Relaxed structures from a DFT study of an N vacancy near the interface of Si3N4 on the polar faces of GaN

They can include metastable forms and reference structures, such as a clean host or a free molecule. Learned potentials proposed many of the starting structures, and made any amorphous part.

A reaction's end (Ga75H23N145Si50, charge +1), relaxed in r2SCAN:
293
Lattice="11.4786 0 0 -0.4415 11.4701 0 -0.2932 -0.2245 23.9293" pbc="T T T"
H 7.216 10.406 0.012
N 10.088 1.225 0.387
N 0.071 6.595 0.54
N 6.685 2.06 0.632
N 0.806 3.473 0.676
N 9.197 4.419 0.663
N 1.708 0.463 0.824
N 6.221 5.063 0.813
N 3.109 5.775 0.826
N 10.552 9.655 0.805
N 4.285 11.041 0.802
N 4.065 2.695 0.911
N 8.345 7.417 0.921
N 5.281 8.102 0.902
N 2.169 8.842 0.855
N 7.39 10.474 1.003
Ga 8.682 2.524 1.129
Ga 0.381 1.671 1.322
Ga 2.659 4.029 1.281
Ga 10.184 7.845 1.35
Ga 9.222 10.975 1.319
Ga 11.024 4.82 1.358
Ga 4.78 6.298 1.42
Ga 1.814 7 1.366
Ga 0.863 10.195 1.405
Ga 6.457 0.279 1.466
Ga 3.393 0.93 1.456
Ga 7.928 5.635 1.49
Ga 7.011 8.656 1.549
Ga 3.909 9.311 1.536
Ga 5.727 3.4 1.714
N 8.736 2.495 3.159
N 0.341 1.738 3.298
N 2.59 3.983 3.299
N 10.989 4.806 3.282
N 1.711 7.076 3.342
N 10.133 7.848 3.307
N 9.216 10.937 3.289
N 6.525 0.232 3.39
N 3.472 0.952 3.409
N 7.906 5.576 3.398
N 4.832 6.323 3.388
N 3.914 9.365 3.439
N 0.828 10.13 3.361
N 7.011 8.628 3.454
N 5.694 3.304 3.552
Ga 9.226 4.258 3.942
Ga 1.677 0.457 3.99
Ga 10.077 1.244 3.953
Ga 7.031 1.989 4.036
Ga 3.875 2.738 4.047
Ga 0.834 3.502 3.955
Ga 3.035 5.778 3.957
Ga -0.037 6.582 3.997
Ga 8.378 7.365 4.027
Ga 2.123 8.851 4.032
Ga 10.541 9.651 3.975
Ga 7.455 10.438 4.008
Ga 6.142 5.107 4.103
Ga 5.239 8.092 4.073
Ga 4.332 11.164 4.073
N 10.088 1.231 5.919
N 0.823 3.507 5.917
N 9.221 4.262 5.898
N 3.03 5.793 5.927
N -0.062 6.573 5.942
N 10.531 9.651 5.928
N 1.688 0.458 5.955
N 7.017 1.982 5.967
N 3.901 2.745 5.985
N 6.13 5.053 6.012
N 8.353 7.353 5.959
N 5.232 8.098 5.998
N 2.129 8.87 5.971
N 7.45 10.419 5.952
N 4.346 11.163 6.005
Ga 6.559 0.201 6.626
Ga 3.443 0.967 6.633
Ga 0.378 1.735 6.609
Ga 8.777 2.494 6.601
Ga 5.673 3.25 6.607
Ga 2.576 4.024 6.608
Ga 10.989 4.778 6.572
Ga 7.911 5.557 6.576
Ga 4.778 6.308 6.62
Ga 1.717 7.073 6.586
Ga 10.116 7.878 6.599
Ga 7.009 8.627 6.588
Ga 3.894 9.37 6.619
Ga 0.81 10.151 6.623
Ga 9.217 10.917 6.602
N 8.763 2.494 8.542
N 5.668 3.234 8.549
N 10.996 4.783 8.524
N 7.892 5.562 8.504
N 1.72 7.081 8.526
N 10.115 7.902 8.544
N 6.999 8.626 8.524
N 6.547 0.19 8.573
N 3.446 0.965 8.58
N 0.387 1.725 8.582
N 2.577 4.015 8.559
N 4.785 6.287 8.557
N 3.892 9.355 8.553
N 0.818 10.147 8.588
N 9.215 10.909 8.56
Ga 9.214 4.297 9.133
Ga -0.051 6.594 9.133
Ga 8.341 7.353 9.124
Ga 5.234 8.081 9.15
Ga 10.09 1.222 9.2
Ga 6.994 1.976 9.198
Ga 3.897 2.748 9.227
Ga 0.833 3.508 9.242
Ga 6.133 5.016 9.16
Ga 3.011 5.795 9.21
Ga 2.133 8.853 9.221
Ga 7.447 10.394 9.198
Ga 4.315 11.137 9.189
Ga 1.706 0.441 9.284
Ga 10.547 9.678 9.283
N 8.344 7.372 11.035
N 10.064 1.235 11.137
N 9.201 4.332 11.051
N 6.142 4.977 11.109
N -0.06 6.626 11.051
N 5.242 8.038 11.081
N 4.274 11.087 11.12
N 6.992 1.953 11.162
N 3.896 2.751 11.178
N 0.828 3.518 11.238
N 3.003 5.792 11.152
N 2.143 8.825 11.175
N 7.428 10.388 11.161
N 1.717 0.423 11.263
N 10.553 9.737 11.313
Ga 6.473 0.148 11.726
Ga 8.773 2.556 11.699
Ga 10.962 4.86 11.652
Ga 7.872 5.615 11.711
Ga 4.796 6.24 11.711
Ga 10.092 7.891 11.729
Ga 6.995 8.58 11.705
Ga 5.668 3.211 11.784
Ga 1.673 7.045 11.815
Ga 3.928 9.274 11.756
Ga 3.487 0.958 11.872
Ga 0.351 1.703 11.856
Ga 2.603 4.042 11.935
Ga 9.125 10.992 11.874
Ga 0.928 10.098 12.007
H 0.213 1.506 13.394
H 3.758 1.113 13.453
N 8.935 2.939 13.549
N 6.091 -0.022 13.558
N 10.791 5.187 13.581
N 8.076 5.762 13.625
N 5.006 6.08 13.608
N 9.991 7.808 13.625
N 6.973 8.267 13.592
N 1.399 7.12 13.735
N 4.053 8.664 13.743
N 2.954 4.243 13.813
N 9.015 -0.019 13.934
N 5.575 3.117 13.877
H -0.016 4.526 14.001
N 1.574 9.813 13.954
H 6.548 3.362 14.101
Si 9.145 4.561 14.077
Si 8.392 7.403 14.138
H 4.263 9.602 14.123
Si 5.486 7.591 14.193
Si -0.221 6.824 14.254
H 0.444 2.652 14.442
Si 4.556 4.628 14.37
Si 2.379 8.326 14.482
H 9.318 10.957 14.479
Si 5.585 1.31 14.586
Si 6.952 11.156 14.626
Si 8.822 1.702 14.709
N 0.548 3.386 15.148
Si 0.906 10.598 15.246
N 7.246 1.356 15.29
Si 2.174 3.877 15.279
N 1.527 0.803 15.539
N 10.676 10.639 15.648
N 9.2 4.319 15.746
N 8.453 7.83 15.845
N 4.644 0.439 15.924
N 10.088 1.827 15.899
N 3.356 2.713 15.889
N 5.678 7.625 15.905
N 6.584 10.153 15.937
N -0.385 6.768 16.002
N 4.707 4.803 16.107
Si 10.611 3.449 16.164
N 2.793 8.03 16.174
Si -0.111 0.796 16.263
Si 3.016 1.154 16.336
H 9.042 5.112 16.353
N 1.957 5.232 16.402
Si 7.025 8.559 16.435
Si 9.801 7.563 16.866
Si 4.361 7.903 16.902
N 1.288 10.019 16.892
Si 5.254 10.838 16.921
Si 4.53 3.319 17.007
H 6.401 2.029 17.1
Si 0.508 5.744 17.143
Si 3.441 5.36 17.22
Si -0.367 10.186 17.269
N 4.244 9.552 17.543
N 11.079 4.197 17.605
Si 2.506 9.161 17.609
N 5.679 2.34 17.757
H 6.803 6.044 17.846
N 10.291 8.896 17.884
N -0.155 0.304 17.979
N 2.611 1.306 18.013
N 9.405 6.427 18.077
N 4.055 6.672 18.107
N 7.062 8.728 18.149
N 6.809 0.088 18.188
N 3.49 3.972 18.235
H 1.948 0.62 18.351
H 8.745 2.15 18.534
N 0.621 6.748 18.581
Si 7.935 5.995 18.784
Si 7.337 10.324 18.862
Si 2.694 2.698 19.013
Si 10.055 3.877 19.026
N 9.614 2.195 19.062
Si 5.894 1.245 19.173
N 8.354 4.424 19.311
Si 10.306 0.658 19.358
Si 10.58 6.504 19.353
N 2.126 8.866 19.355
N 8.942 10.637 19.432
Si 10.093 9.281 19.567
Si 6.486 8.093 19.715
Si 4.266 6.246 19.824
Si 1.619 7.279 19.937
N 4.919 -0.057 20.004
N 1.316 3.01 20.043
N 10.93 4.965 20.056
N 3.812 2.33 20.247
N 5.421 4.886 20.211
N 7.518 6.857 20.25
N 2.558 5.85 20.28
N 9.927 7.773 20.3
N 4.883 7.883 20.278
N 6.606 9.729 20.309
N 6.448 2.447 20.392
Si 7.137 4.041 20.424
N -0.03 9.939 20.427
Si 1.13 4.655 20.595
Si 1.696 10.107 20.612
N 2.104 0.393 20.818
Si 4.956 3.349 20.826
Si 4.752 9.693 20.794
Si 3.773 0.784 20.938
H -0.437 10.704 20.981
N 10.857 0.89 21.076
Si 0.947 1.661 21.172
Si 8.729 7.373 21.457
H 0.116 8.162 21.507
N 0.723 7.345 21.565
N 3.123 9.856 21.697
H 7.46 0.862 21.88
Si 7.232 10.03 21.911
N 8.26 0.255 22.084
N 7.424 4.387 22.144
N 0.777 4.735 22.301
N 8.24 8.74 22.32
Si 9.683 1.237 22.418
N 9.969 3.013 22.45
N 9.601 6.041 22.361
N 5.524 9.983 22.427
N 4.873 3.551 22.531
N 4.328 0.867 22.562
H 5.516 6.179 22.6
Si -0.112 6.191 22.65
H 0.476 9.926 22.697
Si 8.988 4.435 22.811
Si 0.253 3.202 22.863
Si 5.935 4.818 22.973
H 0.694 10.562 23.037
Si 4.078 10.687 22.984
Si 4.839 2.154 23.491
H 10.198 9.414 23.714
H 8.003 7.347 23.837
H 5.011 7.949 23.812
H 1.942 8.625 23.763

A reaction's end (Ga75H23N145Si50, charge +1), relaxed in r2SCAN:
293
Lattice="11.4786 0 0 -0.4415 11.4701 0 -0.2932 -0.2245 23.9293" pbc="T T T"
H 7.293 10.319 0.021
N 10.166 1.218 0.4
N 0.074 6.614 0.542
N 0.779 3.507 0.745
N 9.216 4.424 0.684
N 1.744 0.475 0.759
N 7.034 1.979 0.796
N 6.21 5.023 0.785
N 3.099 5.779 0.827
N 2.205 8.864 0.82
N 10.585 9.651 0.766
N 4.332 11.092 0.805
N 3.983 2.733 0.925
N 8.354 7.386 0.93
N 5.296 8.086 0.9
N 7.443 10.414 1.012
Ga 0.419 1.652 1.345
Ga 8.771 2.508 1.261
Ga 9.257 10.965 1.319
Ga 2.632 4.08 1.409
Ga 10.991 4.874 1.417
Ga 4.79 6.269 1.419
Ga 1.83 7.033 1.358
Ga 10.184 7.857 1.352
Ga 0.894 10.214 1.352
Ga 6.562 0.289 1.46
Ga 3.422 0.922 1.464
Ga 5.804 3.218 1.484
Ga 7.907 5.602 1.493
Ga 3.951 9.339 1.509
Ga 7.028 8.625 1.565
N 0.385 1.736 3.311
N 8.833 2.511 3.269
N 11.009 4.827 3.322
N 1.728 7.095 3.336
N 10.147 7.855 3.307
N 0.852 10.143 3.327
N 9.251 10.942 3.291
N 6.564 0.209 3.406
N 3.5 0.956 3.406
N 5.711 3.279 3.414
N 2.595 4.004 3.364
N 7.92 5.566 3.4
N 4.844 6.32 3.383
N 3.94 9.37 3.42
N 7.033 8.619 3.466
Ga 1.714 0.456 3.995
Ga 10.123 1.239 3.993
Ga 7.054 1.998 3.989
Ga 3.933 2.747 4.02
Ga 0.842 3.504 3.988
Ga 9.248 4.272 3.99
Ga 6.142 5.053 4.045
Ga 3.052 5.805 3.976
Ga -0.014 6.605 4.01
Ga 8.39 7.354 4.029
Ga 2.148 8.871 4.014
Ga 10.571 9.658 3.968
Ga 7.484 10.433 4.013
Ga 5.257 8.087 4.065
Ga 4.373 11.165 4.062
N 7.035 1.99 5.946
N 0.834 3.51 5.94
N 9.242 4.278 5.934
N 3.043 5.806 5.938
N 10.556 9.654 5.926
N 1.71 0.462 5.958
N 10.118 1.227 5.952
N 3.925 2.751 5.969
N 6.141 5.044 5.976
N -0.042 6.584 5.953
N 8.37 7.353 5.963
N 5.248 8.1 5.993
N 2.149 8.88 5.96
N 7.478 10.419 5.96
N 4.366 11.166 6
Ga 6.582 0.21 6.608
Ga 3.469 0.974 6.621
Ga 0.402 1.735 6.627
Ga 8.79 2.496 6.596
Ga 5.696 3.25 6.595
Ga 2.599 4.027 6.6
Ga 11.007 4.79 6.59
Ga 7.913 5.56 6.572
Ga 4.802 6.305 6.606
Ga 1.735 7.089 6.59
Ga 10.13 7.884 6.601
Ga 7.025 8.629 6.583
Ga 3.913 9.376 6.611
Ga 0.832 10.156 6.623
Ga 9.24 10.914 6.611
N 8.775 2.498 8.543
N 5.681 3.239 8.544
N 11.009 4.792 8.54
N 7.897 5.568 8.505
N 4.799 6.291 8.549
N 1.731 7.091 8.531
N 10.125 7.908 8.548
N 7.009 8.629 8.523
N 3.904 9.359 8.549
N 6.561 0.195 8.565
N 3.46 0.972 8.575
N 0.404 1.73 8.597
N 2.591 4.02 8.556
N 0.832 10.153 8.592
N 9.229 10.911 8.569
Ga 9.221 4.303 9.13
Ga -0.04 6.603 9.138
Ga 8.349 7.359 9.123
Ga 5.245 8.085 9.142
Ga 10.101 1.228 9.199
Ga 7.005 1.98 9.192
Ga 3.911 2.754 9.218
Ga 0.847 3.516 9.243
Ga 6.142 5.02 9.157
Ga 3.024 5.802 9.2
Ga 2.146 8.861 9.222
Ga 7.457 10.398 9.19
Ga 4.33 11.143 9.175
Ga 1.723 0.447 9.285
Ga 10.56 9.682 9.285
N 8.348 7.38 11.037
N 10.07 1.241 11.139
N 9.203 4.339 11.053
N 6.147 4.985 11.107
N 3.007 5.8 11.146
N -0.057 6.635 11.057
N 5.247 8.045 11.079
N 4.281 11.093 11.111
N 6.997 1.957 11.161
N 3.903 2.759 11.174
N 0.832 3.526 11.24
N 2.148 8.833 11.18
N 7.434 10.392 11.158
N 1.729 0.431 11.273
N 10.56 9.744 11.318
Ga 6.48 0.151 11.717
Ga 8.777 2.562 11.697
Ga 10.964 4.867 11.651
Ga 7.875 5.623 11.71
Ga 4.8 6.247 11.703
Ga 10.094 7.899 11.732
Ga 6.998 8.586 11.705
Ga 3.934 9.281 11.75
Ga 5.676 3.22 11.779
Ga 1.678 7.05 11.814
Ga 3.503 0.967 11.858
Ga 0.356 1.711 11.855
Ga 2.605 4.051 11.923
Ga 9.129 10.998 11.867
Ga 0.932 10.105 12.008
H 0.214 1.512 13.393
N 6.083 -0.037 13.546
H 3.82 1.137 13.455
N 8.929 2.944 13.551
N 10.784 5.196 13.583
N 8.071 5.772 13.629
N 5 6.088 13.603
N 9.986 7.819 13.631
N 6.967 8.275 13.596
N 1.392 7.124 13.737
N 4.045 8.669 13.745
N 2.942 4.254 13.803
N 9.001 -0.016 13.935
N 5.566 3.127 13.869
H -0.023 4.533 14
N 1.562 9.816 13.963
H 6.536 3.365 14.106
Si 9.137 4.567 14.076
Si 8.387 7.413 14.143
H 4.256 9.608 14.122
Si 5.478 7.597 14.191
Si -0.229 6.832 14.256
H 0.428 2.649 14.432
Si 4.546 4.635 14.357
Si 2.371 8.331 14.479
H 9.3 10.956 14.478
Si 5.55 1.302 14.552
Si 6.935 11.157 14.622
Si 8.8 1.702 14.704
N 0.534 3.382 15.141
N 7.22 1.357 15.274
Si 2.157 3.884 15.262
Si 0.884 10.59 15.255
N 1.499 0.797 15.534
N 9.191 4.322 15.745
N 10.654 10.627 15.669
N 4.619 0.431 15.909
N 10.068 1.822 15.901
N 3.338 2.717 15.868
N 5.663 7.627 15.905
N 8.447 7.847 15.854
N 6.563 10.155 15.935
N -0.398 6.779 16.009
N 4.687 4.812 16.098
Si 10.597 3.444 16.155
N 2.777 8.034 16.175
Si -0.135 0.79 16.265
Si 2.998 1.157 16.308
H 9.04 5.117 16.352
N 1.936 5.236 16.391
Si 7.008 8.563 16.436
Si 9.791 7.572 16.881
Si 4.347 7.909 16.902
N 1.271 10.027 16.909
Si 5.234 10.842 16.914
Si 4.512 3.323 16.986
H 6.371 2.022 17.063
Si 0.488 5.74 17.139
Si 3.422 5.372 17.204
Si -0.384 10.182 17.288
N 4.223 9.555 17.55
N 11.065 4.186 17.602
Si 2.488 9.155 17.61
N 5.656 2.334 17.729
H 6.789 6.048 17.82
N 10.291 8.896 17.93
N -0.188 0.3 17.998
N 2.584 1.32 17.98
N 9.386 6.424 18.075
N 4.022 6.68 18.107
N 6.801 0.091 18.18
N 3.463 3.98 18.213
N 7.032 8.724 18.152
H 1.989 0.592 18.343
H 8.684 2.166 18.512
N 0.594 6.726 18.587
Si 7.907 6.001 18.773
Si 7.303 10.314 18.866
N 9.557 2.192 19.036
Si 2.685 2.703 18.98
Si 10.019 3.873 19.008
Si 5.89 1.256 19.159
Si 10.223 0.649 19.333
N 8.338 4.432 19.301
Si 10.551 6.486 19.358
N 2.074 8.848 19.36
N 8.909 10.618 19.461
Si 10.078 9.269 19.622
Si 6.451 8.094 19.724
Si 4.254 6.248 19.821
Si 1.59 7.249 19.939
N 4.91 -0.052 19.981
N 1.291 2.985 20.054
N 5.424 4.902 20.141
N 10.905 4.939 20.056
N 3.792 2.331 20.207
N 7.486 6.855 20.241
N 2.53 5.818 20.279
N 9.898 7.745 20.312
N 4.847 7.892 20.29
N 6.574 9.729 20.312
N 6.415 2.471 20.354
Si 7.125 4.041 20.413
N 2.071 0.35 20.647
Si 1.095 4.645 20.603
N -0.067 9.878 20.593
Si 1.675 10.056 20.623
Si 4.937 3.376 20.765
Si 4.73 9.723 20.808
Si 3.737 0.769 20.873
Si 0.893 1.536 20.913
N 10.802 0.897 21.047
H -0.465 10.649 21.133
Si 8.688 7.363 21.46
H 0.135 8.17 21.531
N 0.706 7.324 21.569
N 3.094 9.896 21.703
Si 7.205 10.052 21.91
N 8.26 0.255 22.147
N 7.395 4.359 22.137
N 0.739 4.734 22.311
N 8.193 8.737 22.303
N 4.757 3.656 22.446
N 9.567 6.033 22.369
N 5.492 10.087 22.414
H 7.455 0.781 22.506
N 4.13 0.941 22.53
Si 9.678 1.22 22.479
H 0.869 2.051 22.461
N 9.964 3.013 22.469
H 5.572 6.191 22.586
H 2.439 2.85 22.654
Si -0.148 6.209 22.665
Si 8.94 4.435 22.839
Si 0.116 3.335 23.003
Si 5.902 4.802 22.965
Si 4.054 10.808 22.992
Si 3.762 2.48 23.147
H 1.988 8.634 23.728
H 10.207 9.408 23.676
H 7.998 7.311 23.849
H 5.038 7.925 23.81

A reaction's end (Ga75H23N145Si50, charge +1), relaxed in HSE06:
293
Lattice="11.4786 0 0 -0.4415 11.4701 0 -0.2932 -0.2245 23.9293" pbc="T T T"
H 7.215 10.392 0.008
N 10.09 1.223 0.374
N 0.07 6.595 0.531
N 6.709 2.054 0.643
N 0.806 3.469 0.659
N 9.202 4.421 0.658
N 1.724 0.458 0.775
N 6.236 5.061 0.813
N 3.117 5.759 0.83
N 2.182 8.835 0.826
N 10.566 9.656 0.764
N 4.299 11.037 0.799
N 4.105 2.686 0.93
N 8.356 7.421 0.92
N 5.29 8.095 0.903
N 7.398 10.467 0.996
Ga 8.698 2.524 1.125
Ga 0.396 1.66 1.295
Ga 2.67 4.012 1.282
Ga 11.032 4.817 1.346
Ga 1.82 6.993 1.347
Ga 10.196 7.85 1.339
Ga 9.232 10.968 1.301
Ga 3.401 0.923 1.442
Ga 4.79 6.291 1.416
Ga 0.878 10.199 1.353
Ga 6.47 0.272 1.468
Ga 7.941 5.639 1.49
Ga 3.915 9.305 1.527
Ga 7.019 8.652 1.551
Ga 5.749 3.399 1.722
N 8.746 2.493 3.155
N 0.351 1.73 3.278
N 2.598 3.976 3.297
N 10.996 4.802 3.273
N 1.718 7.072 3.327
N 10.141 7.847 3.297
N 0.836 10.127 3.327
N 9.225 10.932 3.274
N 6.534 0.229 3.389
N 3.479 0.946 3.398
N 7.915 5.575 3.397
N 4.84 6.318 3.385
N 3.921 9.361 3.43
N 7.018 8.625 3.454
N 5.708 3.302 3.558
Ga 10.088 1.24 3.939
Ga 0.839 3.495 3.944
Ga 9.235 4.256 3.938
Ga 3.041 5.774 3.947
Ga 1.684 0.449 3.973
Ga 7.043 1.985 4.035
Ga 3.885 2.731 4.039
Ga -0.029 6.578 3.985
Ga 8.388 7.364 4.024
Ga 2.126 8.849 4.015
Ga 10.554 9.651 3.959
Ga 7.465 10.434 4.004
Ga 6.151 5.106 4.104
Ga 5.245 8.088 4.068
Ga 4.338 11.159 4.065
N 1.693 0.454 5.941
N 10.094 1.228 5.909
N 0.827 3.503 5.907
N 9.227 4.26 5.894
N 3.035 5.791 5.92
N -0.057 6.571 5.932
N 10.538 9.649 5.916
N 7.457 10.416 5.948
N 7.025 1.978 5.966
N 3.907 2.741 5.979
N 6.136 5.052 6.012
N 8.359 7.35 5.956
N 5.238 8.095 5.994
N 2.134 8.868 5.958
N 4.352 11.159 5.998
Ga 6.565 0.197 6.622
Ga 3.449 0.963 6.624
Ga 0.385 1.731 6.598
Ga 8.784 2.491 6.596
Ga 5.679 3.247 6.601
Ga 2.581 4.021 6.599
Ga 10.995 4.776 6.565
Ga 7.918 5.555 6.574
Ga 4.782 6.305 6.617
Ga 1.722 7.071 6.577
Ga 10.123 7.877 6.592
Ga 7.014 8.624 6.584
Ga 3.898 9.367 6.612
Ga 0.816 10.148 6.613
Ga 9.224 10.914 6.595
N 8.767 2.492 8.538
N 5.672 3.232 8.546
N 10.999 4.782 8.518
N 7.896 5.56 8.503
N 1.723 7.079 8.52
N 10.118 7.9 8.538
N 7.002 8.624 8.522
N 3.895 9.352 8.547
N 6.551 0.187 8.57
N 3.45 0.961 8.573
N 0.391 1.723 8.572
N 2.581 4.013 8.551
N 4.788 6.285 8.554
N 0.821 10.143 8.578
N 9.218 10.906 8.555
Ga 9.218 4.295 9.131
Ga -0.048 6.592 9.129
Ga 8.344 7.352 9.121
Ga 5.237 8.078 9.147
Ga 10.094 1.221 9.192
Ga 6.997 1.974 9.194
Ga 3.9 2.746 9.219
Ga 0.837 3.507 9.233
Ga 6.135 5.014 9.158
Ga 3.014 5.793 9.206
Ga 2.135 8.851 9.215
Ga 7.45 10.392 9.195
Ga 4.319 11.134 9.184
Ga 1.709 0.437 9.273
Ga 10.551 9.675 9.277
N -0.06 6.625 11.049
N 8.344 7.372 11.033
N 10.065 1.234 11.131
N 9.204 4.33 11.05
N 6.144 4.974 11.108
N 3.003 5.792 11.15
N 5.243 8.035 11.081
N 4.279 11.082 11.117
N 1.717 0.419 11.249
N 6.993 1.953 11.159
N 3.898 2.749 11.172
N 0.831 3.519 11.229
N 2.143 8.825 11.171
N 7.427 10.387 11.162
N 10.553 9.735 11.308
Ga 6.473 0.149 11.728
Ga 8.775 2.555 11.697
Ga 10.964 4.859 11.65
Ga 7.874 5.614 11.71
Ga 4.798 6.236 11.712
Ga 10.091 7.889 11.727
Ga 6.995 8.577 11.707
Ga 0.356 1.703 11.841
Ga 5.667 3.208 11.781
Ga 1.673 7.046 11.814
Ga 3.927 9.269 11.75
Ga 3.487 0.954 11.862
Ga 2.606 4.042 11.93
Ga 9.126 10.992 11.864
Ga 0.928 10.098 12
H 3.729 1.104 13.447
H 0.224 1.501 13.386
N 8.936 2.94 13.548
N 6.094 0 13.563
N 10.794 5.188 13.581
N 8.081 5.761 13.624
N 5.009 6.071 13.61
N 9.985 7.805 13.624
N 6.968 8.259 13.595
N 1.391 7.129 13.735
N 4.047 8.659 13.743
N 2.95 4.246 13.813
N 9.011 -0.009 13.941
N 5.568 3.112 13.885
H -0.017 4.528 14.005
N 1.567 9.816 13.957
H 6.538 3.36 14.106
Si 9.151 4.562 14.072
Si 8.389 7.401 14.142
H 4.261 9.592 14.124
Si 5.48 7.585 14.194
Si -0.227 6.827 14.254
Si 4.548 4.623 14.375
H 0.452 2.647 14.451
Si 2.372 8.332 14.484
H 9.312 10.968 14.486
Si 5.593 1.323 14.599
Si 6.948 11.17 14.633
Si 8.826 1.707 14.713
N 0.551 3.387 15.148
N 7.25 1.363 15.301
Si 2.173 3.886 15.281
Si 0.906 10.6 15.254
N 1.526 0.804 15.551
N 9.204 4.318 15.738
N 10.678 10.643 15.659
N 8.453 7.842 15.849
N 4.643 0.452 15.927
N 10.096 1.83 15.9
N 3.35 2.72 15.89
N 5.67 7.629 15.905
N 6.575 10.16 15.938
N -0.392 6.778 16.003
N 4.691 4.806 16.113
Si 10.614 3.453 16.157
N 2.786 8.038 16.178
Si -0.108 0.797 16.27
Si 3.015 1.163 16.343
H 9.05 5.109 16.346
N 1.946 5.237 16.406
Si 7.016 8.565 16.43
Si 9.801 7.577 16.874
Si 4.354 7.91 16.903
N 1.287 10.026 16.895
Si 5.248 10.844 16.923
Si 4.515 3.324 17.014
H 6.379 2.022 17.105
Si 0.494 5.749 17.144
Si 3.428 5.366 17.223
Si -0.366 10.189 17.278
N 4.234 9.556 17.543
N 11.071 4.209 17.598
Si 2.499 9.164 17.616
N 5.656 2.334 17.759
H 6.794 6.066 17.842
N 10.303 8.902 17.91
N -0.154 0.304 17.99
N 2.605 1.317 18.018
N 9.402 6.434 18.073
N 4.041 6.679 18.108
N 7.049 8.733 18.146
N 6.79 0.09 18.193
N 3.483 3.981 18.243
H 1.929 0.639 18.343
H 8.721 2.163 18.547
N 0.614 6.749 18.582
Si 7.93 6.01 18.777
Si 7.325 10.325 18.859
N 9.608 2.206 19.039
Si 2.697 2.702 19.026
Si 10.041 3.889 19.008
Si 5.87 1.25 19.176
N 8.344 4.435 19.295
Si 10.289 0.666 19.352
Si 10.572 6.511 19.352
N 2.094 8.883 19.367
N 8.933 10.641 19.429
Si 10.095 9.294 19.598
Si 6.473 8.096 19.71
Si 4.254 6.245 19.822
Si 1.604 7.282 19.941
N 4.907 -0.063 20.011
N 10.915 4.967 20.045
N 1.32 3.015 20.054
N 3.831 2.321 20.241
N 5.414 4.887 20.22
N 7.507 6.861 20.243
N 2.546 5.854 20.282
N 9.915 7.775 20.3
N 4.87 7.888 20.273
N 6.593 9.731 20.304
N 6.458 2.455 20.378
Si 7.134 4.059 20.415
N -0.049 9.927 20.546
Si 1.109 4.663 20.59
Si 1.682 10.117 20.638
N 2.09 0.405 20.841
Si 4.976 3.337 20.83
Si 4.743 9.698 20.792
Si 3.766 0.779 20.951
N 10.831 0.896 21.059
H -0.45 10.717 21.064
Si 0.913 1.668 21.168
Si 8.716 7.375 21.451
H 0.127 8.177 21.515
N 0.709 7.341 21.558
N 3.111 9.873 21.707
H 7.464 0.857 21.841
Si 7.223 10.028 21.903
N 8.252 0.25 22.083
N 7.433 4.409 22.128
N 0.73 4.739 22.289
N 8.223 8.737 22.314
Si 9.671 1.236 22.415
N 9.941 3.012 22.447
N 9.586 6.052 22.361
N 5.517 9.976 22.418
N 4.94 3.525 22.537
N 4.347 0.871 22.567
Si -0.133 6.194 22.64
H 5.504 6.17 22.605
H 2.461 2.789 22.719
H 2.759 3.472 22.652
Si 0.215 3.2 22.848
Si 8.985 4.441 22.807
Si 5.956 4.817 22.972
Si 4.082 10.691 22.984
Si 4.887 2.138 23.509
H 1.969 8.611 23.737
H 10.194 9.407 23.675
H 8.013 7.35 23.838
H 5.024 7.944 23.815
